Computed properties of Hf3WAl2 (P-3m1)

This crystal was built from Hf3NbAl2 (P-3m1; itself a constructed crystal) by replacing Nb by W.

How was it computed?
Structure relaxed by r2SCAN in our DFT code. Also run on that structure: PBEsol+SOC (GPAW). Relaxed separately: PBEsol (our DFT code) and the machine-learned potential MACE-MPA-0.

Computing times, on virtual CPUs of a shared AMD EPYC server
Method | k-points | One run
r2SCAN (our DFT code) | 9×9×6 | 46 s on 1 CPU
PBEsol (our DFT code) | 9×9×6 | 33 s on 1 CPU
PBEsol+SOC (GPAW) | 9×9×6 | not given
v2-sregTM (VASP) | 9×9×6 | not given
SCAN (GPAW) | 9×9×6 | not given
HSE06 (VASP) | 8×8×6 | not given
MACE-MPA-0 | n/a | under 1 s on 1 CPU
One run is the wall time to compute the 6-atom cell from scratch, at fixed geometry with those k-points, plus any analysis of its bands, orbitals and charges, which differs between methods. HSE06 (VASP) takes its exact exchange from every second k-point along each axis.

The density of states is a broadened average over interpolated bands, and can be 20% or more from the value at the Fermi level itself.

Where are the atoms?
data_Hf3WAl2
_symmetry_space_group_name_H-M 'P-3m1'
_symmetry_Int_Tables_number 164
_cell_length_a 4.701
_cell_length_b 4.701
_cell_length_c 5.788
_cell_angle_alpha 90
_cell_angle_beta 90
_cell_angle_gamma 120
loop_
_atom_site_label
_atom_site_fract_x
_atom_site_fract_y
_atom_site_fract_z
Al1 0.6667 0.3333 0.2
W1 0 0 0.5
Hf1 0 0 0
Hf2 0.3333 0.6667 0.3188

What does the calculation predict?
Property | r2SCAN | PBEsol | PBEsol+SOC | MACE-MPA-0
Formation energy (eV/atom) | −0.319 | −0.276 | n/a | −0.247
Volume per atom (Å³) | 18.47 | 18.12 | n/a | 18.29
Bulk modulus (GPa) | n/a | 147 | n/a | 160
Density of states at E_F (states/eV per atom) | 0.23 | 0.27 | 0.30 | n/a
Shear modulus (GPa) | n/a | 67 | n/a | 75
Debye temperature from elasticity (K) | n/a | 301 | n/a | 319
Highest phonon at Γ (cm⁻¹) | n/a | 321 | n/a | 287

It has no band gap in r2SCAN, and the states at the Fermi level are mainly Hf d.

What is known of its stability?
At 0 K, PBEsol finds no imaginary vibration in a supercell of 108 atoms.